Relaxed structures: Pcca BiGaO3(001) on P-4m2 Si3Ge(112) [diamond structure (110)]

3 cells of BiGaO3(001) on 2 of Si3Ge(112), with [100] along [1-10]; the film is strained by +1.1% and +0.5% in the plane and −0.7% along its normal. The learned potential PET-MAD placed the film on the substrate, for up to three pairs of terminations. DFT then relaxed up to 6 Å on each side of the interface, with the rest of the substrate held and the rest of the film rigid, and the same atoms of each slab alone.

The interface (24 Bi, 24 Ga, 24 Ge, 8 H, 72 O and 72 Si atoms), relaxed in r2SCAN+rVV10:
224
Lattice="5.4703 0 0 0 15.5087 0 0 0 57.6" pbc="T T F"
H 3.625 5.804 7.141
H 3.625 13.559 7.141
H 3.58 1.839 7.172
H 0.528 3.796 7.157
H 0.485 7.722 7.184
H 3.58 9.593 7.172
H 0.528 11.55 7.157
H 0.485 15.477 7.184
Si 2.723 1.865 8.398
Si 1.407 3.798 8.365
Ge 2.717 5.775 8.381
Si 1.353 7.719 8.4
Si 2.723 9.62 8.398
Si 1.407 11.552 8.365
Ge 2.717 13.53 8.381
Si 1.353 15.473 8.4
Si 4.115 1.853 10.285
Ge 0.006 3.818 10.293
Si 4.096 5.774 10.32
Si 5.467 7.686 10.313
Si 4.115 9.607 10.285
Ge 0.006 11.573 10.293
Si 4.096 13.529 10.32
Si 5.467 15.441 10.313
Ge 2.735 1.874 12.236
Si 2.737 5.747 12.241
Si 1.374 7.663 12.217
Ge 2.735 9.629 12.236
Si 2.737 13.502 12.241
Si 1.374 15.418 12.217
Si 1.366 3.836 12.26
Si 1.366 11.59 12.26
Si 4.103 1.885 14.193
Si 0 3.805 14.173
Si 4.103 5.724 14.154
Ge 0 7.682 14.173
Si 4.103 9.64 14.193
Si 0 11.559 14.173
Si 4.103 13.478 14.154
Ge 0 15.436 14.173
Si 2.735 1.875 16.112
Si 1.368 3.794 16.093
Ge 2.735 5.752 16.112
Si 1.368 7.71 16.131
Si 2.735 9.629 16.112
Si 1.368 11.549 16.093
Ge 2.735 13.507 16.112
Si 1.368 15.465 16.131
Si 4.103 1.865 18.031
Si 4.103 9.619 18.031
Ge 0 3.823 18.05
Si 4.103 5.781 18.07
Si 0 7.7 18.05
Ge 0 11.577 18.05
Si 4.103 13.535 18.07
Si 0 15.454 18.05
Ge 2.735 1.893 19.989
Si 1.368 3.851 20.008
Si 2.735 5.77 19.989
Si 1.368 7.69 19.97
Ge 2.735 9.648 19.989
Si 1.368 11.606 20.008
Si 2.735 13.525 19.989
Si 1.368 15.444 19.97
Si 4.103 1.922 21.947
Si 0 3.841 21.927
Si 4.103 5.76 21.908
Ge 0 7.718 21.927
Si 4.103 9.676 21.947
Si 0 11.595 21.927
Si 4.103 13.514 21.908
Ge 0 15.472 21.927
Si 1.368 3.831 23.847
Si 1.368 11.585 23.847
Si 2.735 1.911 23.866
Ge 2.735 5.789 23.866
Si 1.368 7.746 23.885
Si 2.735 9.666 23.866
Ge 2.735 13.543 23.866
Si 1.368 15.501 23.885
Si 4.095 1.872 25.772
Ge 0.004 3.828 25.776
Si 4.177 5.808 25.764
Si 0.014 7.752 25.805
Si 4.099 9.664 25.798
Si 5.447 15.469 25.796
Ge 0.019 11.604 25.88
Si 4.063 13.553 25.869
Si 1.459 3.868 27.646
Ge 2.715 1.858 27.712
Si 2.786 5.791 27.663
Si 1.449 7.691 27.668
Ge 2.799 9.655 27.811
Si 2.601 13.598 27.756
Si 1.21 15.503 27.787
Si 1.364 11.603 27.915
Si 4.535 5.827 29.196
Si 4.115 2.019 29.605
Si 0.139 3.817 29.561
Si 4.011 13.6 29.597
Si 4.32 9.442 29.663
Ge 0.443 7.633 29.844
Si 5.329 11.627 29.787
Ge 5.45 0.009 29.858
O 3.219 2.51 30.954
O 3.476 8.915 31.028
O 3.256 13.392 31.105
Bi 1.656 4.477 31.852
Ga 4.692 12.53 32.074
Bi 1.878 10.105 32.297
Bi 1.961 15.048 32.307
Ga 4.229 7.831 32.374
Ga 4.108 2.373 32.583
O 4.124 6.051 32.607
O 4.06 0.605 32.879
O 0.031 3.517 32.946
O 3.825 11.16 33.011
O 0.153 8.784 33.114
O 0.238 13.715 33.084
O 2.758 3.258 33.535
O 2.858 8.568 33.585
O 2.923 13.809 33.846
O 1.188 0.68 34.17
O 1.201 5.856 34.167
O 1.198 11.029 34.249
Bi 4.712 5.065 34.395
Bi 4.732 10.061 34.646
Bi 4.755 15.051 34.582
Ga 1.94 7.42 34.769
Ga 1.94 2.213 34.858
Ga 2.022 12.594 34.853
O 3.502 6.884 35.728
O 3.45 1.646 35.832
O 0.711 3.095 35.92
O 0.733 8.238 35.919
O 3.451 11.933 35.894
O 0.741 13.365 35.954
Ga 4.795 2.323 36.938
Ga 4.795 7.492 36.938
Ga 4.795 12.662 36.938
Bi 2.062 4.908 37.223
Bi 2.062 10.078 37.223
Bi 2.062 15.247 37.223
O 0.168 0.934 37.819
O 3.955 3.715 37.817
O 0.168 6.103 37.819
O 3.955 8.885 37.817
O 0.168 11.273 37.819
O 3.955 14.054 37.817
O 2.903 0.933 38.842
O 1.219 3.716 38.844
O 2.903 6.103 38.842
O 1.219 8.885 38.844
O 2.903 11.272 38.842
O 1.219 14.055 38.844
Bi 4.798 4.909 39.438
Bi 4.798 10.078 39.438
Bi 4.798 15.248 39.438
Ga 2.061 2.323 39.724
Ga 2.061 7.493 39.724
Ga 2.061 12.662 39.724
O 0.69 1.607 40.781
O 3.43 3.041 40.785
O 0.69 6.776 40.781
O 3.43 8.21 40.785
O 0.69 11.946 40.781
O 3.43 13.38 40.785
Ga 4.795 2.322 41.846
Ga 4.795 7.492 41.846
Ga 4.795 12.661 41.846
Bi 2.063 4.908 42.126
Bi 2.063 10.078 42.126
Bi 2.063 15.247 42.126
O 3.959 0.92 42.717
O 0.164 3.723 42.719
O 3.959 6.089 42.717
O 0.164 8.893 42.719
O 3.959 11.259 42.717
O 0.164 14.062 42.719
O 1.222 0.921 43.752
O 2.899 3.723 43.751
O 1.222 6.09 43.752
O 2.899 8.892 43.751
O 1.222 11.26 43.752
O 2.899 14.062 43.751
Bi 4.797 4.905 44.346
Bi 4.797 10.074 44.346
Bi 4.797 15.244 44.346
Ga 2.059 2.322 44.624
Ga 2.059 7.492 44.624
Ga 2.059 12.662 44.624
O 3.438 1.577 45.655
O 0.716 3.014 45.715
O 3.438 6.747 45.655
O 0.716 8.184 45.715
O 3.438 11.916 45.655
O 0.716 13.353 45.715
Ga 4.696 2.435 46.714
Ga 4.696 7.605 46.714
Ga 4.696 12.774 46.714
Bi 2.089 4.971 47.068
Bi 2.089 10.141 47.068
Bi 2.089 15.31 47.068
O 3.993 4.002 47.368
O 3.993 9.171 47.368
O 3.993 14.341 47.368
O 0.124 1.254 47.849
O 0.124 6.424 47.849
O 0.124 11.593 47.849
O 2.864 1.228 48.566
O 2.864 6.398 48.566
O 2.864 11.567 48.566
O 1.217 3.959 48.816
O 1.217 9.128 48.816
O 1.217 14.298 48.816
Ga 1.361 2.161 49.131
Ga 1.361 7.331 49.131
Ga 1.361 12.5 49.131
Bi 4.727 0 49.464
Bi 4.727 5.17 49.464
Bi 4.727 10.339 49.464
O 0.38 1.464 50.475
O 0.38 6.633 50.475
O 0.38 11.803 50.475

The strained slab of Pcca BiGaO3(001) alone (24 Bi, 24 Ga and 72 O atoms), relaxed in r2SCAN+rVV10:
120
Lattice="5.4703 0 0 0 15.5087 0 0 0 33.6" pbc="T T F"
O 3.081 3.137 7.123
O 3.08 8.306 7.122
O 3.08 13.476 7.123
Bi 1.975 4.617 8.123
Bi 1.974 9.787 8.123
Bi 1.974 14.956 8.123
Ga 4.073 2.455 8.463
Ga 4.073 7.624 8.463
Ga 4.072 12.794 8.463
O 3.924 0.656 8.773
O 3.925 5.825 8.773
O 3.925 10.995 8.772
O 0.11 3.389 9.012
O 0.11 8.559 9.012
O 0.11 13.728 9.012
O 2.847 3.365 9.744
O 2.848 8.534 9.744
O 2.847 13.704 9.744
O 1.236 0.618 10.203
O 1.236 5.788 10.203
O 1.236 10.957 10.203
Bi 4.811 4.816 10.517
Bi 4.81 9.986 10.517
Bi 4.81 15.155 10.517
Ga 1.945 2.177 10.87
Ga 1.945 7.346 10.87
Ga 1.945 12.516 10.87
O 3.436 1.594 11.859
O 0.679 3.033 11.916
O 3.436 6.763 11.859
O 0.679 8.202 11.916
O 3.436 11.933 11.859
O 0.679 13.372 11.916
Ga 4.775 2.288 12.953
Ga 4.775 7.457 12.953
Ga 4.775 12.627 12.953
Bi 2.043 4.873 13.239
Bi 2.043 10.043 13.239
Bi 2.043 15.212 13.239
O 0.148 0.899 13.835
O 3.935 3.68 13.833
O 0.148 6.068 13.835
O 3.935 8.85 13.833
O 0.148 11.238 13.835
O 3.935 14.019 13.833
O 2.883 0.898 14.857
O 1.199 3.681 14.86
O 2.883 6.068 14.857
O 1.199 8.85 14.86
O 2.883 11.237 14.857
O 1.199 14.02 14.86
Bi 4.778 4.874 15.454
Bi 4.778 10.043 15.454
Bi 4.778 15.213 15.454
Ga 2.041 2.288 15.739
Ga 2.041 7.458 15.739
Ga 2.041 12.627 15.739
O 0.67 1.572 16.797
O 3.41 3.006 16.8
O 0.67 6.741 16.797
O 3.41 8.175 16.8
O 0.67 11.911 16.797
O 3.41 13.345 16.8
Ga 4.776 2.287 17.862
Ga 4.776 7.457 17.862
Ga 4.776 12.626 17.862
Bi 2.043 4.873 18.141
Bi 2.043 10.043 18.141
Bi 2.043 15.212 18.141
O 3.939 0.884 18.733
O 0.144 3.688 18.735
O 3.939 6.054 18.733
O 0.144 8.858 18.735
O 3.939 11.224 18.733
O 0.144 14.027 18.735
O 1.202 0.886 19.768
O 2.879 3.688 19.767
O 1.202 6.055 19.768
O 2.879 8.857 19.767
O 1.202 11.225 19.768
O 2.879 14.027 19.767
Bi 4.777 4.87 20.362
Bi 4.777 10.039 20.362
Bi 4.777 15.209 20.362
Ga 2.039 2.287 20.64
Ga 2.039 7.457 20.64
Ga 2.039 12.627 20.64
O 3.418 1.542 21.671
O 0.696 2.979 21.731
O 3.418 6.712 21.671
O 0.696 8.149 21.731
O 3.418 11.881 21.671
O 0.696 13.318 21.731
Ga 4.676 2.4 22.73
Ga 4.676 7.57 22.73
Ga 4.676 12.739 22.73
Bi 2.069 4.936 23.083
Bi 2.069 10.106 23.083
Bi 2.069 15.275 23.083
O 3.973 3.967 23.384
O 3.973 9.136 23.384
O 3.973 14.306 23.384
O 0.105 1.219 23.865
O 0.105 6.389 23.865
O 0.105 11.558 23.865
O 2.845 1.193 24.582
O 2.845 6.363 24.582
O 2.845 11.532 24.582
O 1.197 3.924 24.832
O 1.197 9.093 24.832
O 1.197 14.263 24.832
Ga 1.341 2.126 25.147
Ga 1.341 7.296 25.147
Ga 1.341 12.465 25.147
Bi 4.707 5.135 25.48
Bi 4.707 10.305 25.48
Bi 4.707 15.474 25.48
O 0.36 1.429 26.491
O 0.36 6.598 26.491
O 0.36 11.768 26.491
